Relaxed point defects in CsTlO2 (R-3m)

Each is one defect in a periodic cell, named by the atoms that it adds and removes. Nearby atoms may have rearranged, and its site needn't be the most stable one. Unless it was free, the lattice is the bulk crystal's, which may come from another functional.

One O vacancy (Cs12O23Tl12, charge +2), relaxed in r2SCAN:
47
Lattice="-7.1025 2.0503 -6.7052 -1.7756 -7.1761 -6.7052 -8.8781 1.0252 6.7052" pbc="T T T"
O -10.55 -4.159 -11.068
Tl -8.872 -2.898 -10.153
O -5.368 -5.143 -8.925
O -10.609 -2.065 -8.922
O -7.142 -2.073 -8.926
Cs -14.21 -4.096 -6.739
Cs -8.867 -1.014 -6.718
Cs -10.654 -4.093 -6.629
Cs -7.094 -4.093 -6.609
O -7.076 -6.158 -4.49
O -12.46 -3.102 -4.515
O -5.329 -3.075 -4.478
O -8.873 -3.045 -4.489
O -10.725 -0.039 -4.541
O -16.083 -3.132 -4.384
O -7.102 0.125 -4.361
Tl -12.391 -5.135 -3.368
Tl -14.217 -2.054 -3.355
Tl -10.689 -2.08 -3.361
Tl -3.54 -2.042 -3.375
Tl -9.041 0.934 -3.437
Tl -5.17 0.946 -3.447
Tl -12.474 1.012 -3.36
Tl -8.86 -5.114 -3.344
Tl -5.321 -5.132 -3.327
Tl -7.105 -2.038 -3.329
O -10.655 -4.094 -2.211
O -7.092 -4.092 -2.208
O -12.448 -1.034 -2.222
O -8.876 -0.982 -2.22
O -5.318 -0.975 -2.216
O -1.778 -1.025 -2.23
O -14.201 2.049 -2.211
O -10.619 2.033 -2.218
Cs -12.435 -3.076 -0.034
Cs -8.877 -3.078 -0.036
Cs -5.323 -3.069 -0.031
Cs -14.21 -0.002 -0.033
Cs -10.656 -0.001 -0.033
Cs -3.54 0.004 -0.015
Cs -7.1 -0.008 0.079
O -10.652 -1.991 2.148
O -12.377 1.001 2.148
O -7.142 -2.061 2.191
O -8.84 1.049 2.193
Tl -8.869 -0.985 3.337
Cs -8.876 1.027 6.679

Tl in place of one Cs atom (Cs11O24Tl13, charge +2), loosely relaxed in r2SCAN:
48
Lattice="-7.1025 2.0503 -6.7052 -1.7756 -7.1761 -6.7052 -8.8781 1.0252 6.7052" pbc="T T T"
Tl -8.818 -3.082 -10.227
O -8.89 -5.134 -9.108
O -5.341 -5.094 -8.965
O -7.083 -2.079 -8.964
Cs -7.158 -4.135 -6.763
Cs -8.883 -1.091 -6.774
Cs -10.681 -4.128 -6.739
Cs -12.455 -1.041 -6.698
Cs -14.24 -4.156 -6.624
O -3.075 -6.281 -5.151
O -6.978 0.483 -5.159
O -15.872 -3.014 -4.575
O -10.562 0.055 -4.645
O -5.512 -3.182 -4.491
O -7.237 -6.19 -4.357
O -8.979 -3.172 -4.357
O -12.302 -3.085 -4.366
O -14.151 0.116 -4.365
Tl -8.735 1.108 -3.694
Tl -5.303 1.08 -3.522
Tl -3.665 -2.114 -3.41
Tl -10.599 -1.912 -3.446
Tl -12.285 1.005 -3.442
Tl -5.499 -5.106 -3.291
Tl -7.171 -2.211 -3.291
Tl -14.149 -2.017 -3.338
Tl -12.422 -5.15 -3.205
Tl -8.993 -5.193 -3.143
O -3.607 -4.194 -2.393
O -5.437 -1.026 -2.392
O -8.769 -0.933 -2.431
O -10.52 2.099 -2.428
O -12.272 -0.936 -2.265
O -7.188 -4.151 -2.082
O -1.619 -0.934 -1.842
O -10.703 -4.482 -1.7
O -14.562 2.198 -1.701
Cs -3.607 0.033 -0.068
Cs -12.47 -3.038 -0.025
Cs -14.187 -0.059 -0.026
Cs -10.636 0.01 -0.011
Cs -7.142 -0.007 -0.035
Cs -8.945 -3.082 0.085
O -10.692 -1.939 2.304
O -12.354 0.94 2.303
O -8.901 1.014 2.338
Tl -8.897 -1.006 3.499
Tl -9.021 0.949 6.477
